Relaxed structures from a DFT study of a free-standing 1.9 nm thick (110) film of RuAl (Pm-3m); 9 atomic layers, with 7.9 F atoms/nm² adsorbed in an ordered layer on the top face

They can include metastable forms, forms that only their symmetry keeps from distorting, and reference structures, such as a clean host or a free molecule. Many lattices were held, and may come from another functional.

A film (9 Al, 1 F and 9 Ru atoms), relaxed in PBEsol:
19
Lattice="2.983 0 0 0 4.2186 0 0 0 31.9" pbc="T T F"
Al 1.428 2.094 7.563
Ru 2.919 4.203 7.578
Ru 2.916 2.098 9.664
Al 1.425 4.207 9.658
Al 1.42 2.098 11.756
Ru 2.911 4.208 11.75
Ru 2.905 2.101 13.86
Al 1.413 4.211 13.854
Ru 2.897 4.212 15.95
Al 1.406 2.103 15.975
Al 1.4 4.216 18.039
Ru 2.892 2.109 18.089
Ru 2.887 4.218 20.133
Al 1.395 2.11 20.217
Al 1.394 0.012 22.151
Ru 2.885 2.108 22.387
Ru 2.886 4.205 24.172
Al 1.395 2.076 24.553
F 2.891 2.346 25.803

A film (9 Al, 1 F and 9 Ru atoms), relaxed in PBEsol:
19
Lattice="2.983 0 0 0 4.2186 0 0 0 31.9" pbc="T T F"
Al 1.494 2.115 7.546
Ru 0.002 0.006 7.564
Al 1.493 0.004 9.645
Ru 0.002 2.114 9.648
Ru 0 0.004 11.739
Al 1.492 2.113 11.736
Al 1.49 0.003 13.843
Ru 2.981 2.112 13.837
Ru 2.979 0.005 15.946
Al 1.487 2.114 15.942
Al 1.485 0.005 18.049
Ru 2.976 2.114 18.043
Ru 2.974 0.004 20.148
Al 1.482 2.112 20.151
Al 1.48 0.005 22.252
Ru 2.972 2.114 22.253
Al 1.479 2.114 24.283
Ru 2.97 0.005 24.423
F 2.966 0.015 26.322

A film (9 Al, 1 F and 9 Ru atoms), relaxed in PBEsol:
19
Lattice="2.983 0 0 0 4.2186 0 0 0 31.9" pbc="T T F"
Al 1.564 2.029 7.538
Ru 0.072 4.138 7.553
Ru 0.072 2.022 9.639
Al 1.564 4.133 9.633
Al 1.564 2.02 11.732
Ru 0.072 4.131 11.727
Ru 0.072 2.016 13.834
Al 1.564 4.126 13.83
Ru 0.072 4.123 15.926
Al 1.564 2.012 15.951
Al 1.564 4.117 18.016
Ru 0.072 2.006 18.066
Ru 0.072 4.117 20.111
Al 1.564 2.005 20.192
Al 1.564 4.103 22.131
Ru 0.072 2.006 22.361
Ru 0.072 4.133 24.152
Al 1.564 2.045 24.524
F 0.072 1.765 25.774

A film (9 Al, 1 F and 9 Ru atoms), relaxed in r2SCAN:
19
Lattice="2.983 0 0 0 4.2186 0 0 0 31.9" pbc="T T F"
Al 1.564 2.016 7.545
Ru 0.072 4.125 7.513
Ru 0.072 2.015 9.63
Al 1.564 4.124 9.61
Al 1.564 2.014 11.727
Ru 0.072 4.123 11.716
Ru 0.072 2.011 13.838
Al 1.564 4.12 13.827
Ru 0.072 4.118 15.935
Al 1.564 2.008 15.954
Al 1.564 4.113 18.034
Ru 0.072 2.003 18.07
Ru 0.072 4.106 20.138
Al 1.564 1.996 20.201
Al 1.564 4.093 22.195
Ru 0.072 1.992 22.341
Ru 0.072 4.131 24.239
Al 1.564 2.036 24.449
F 0.072 1.903 25.727
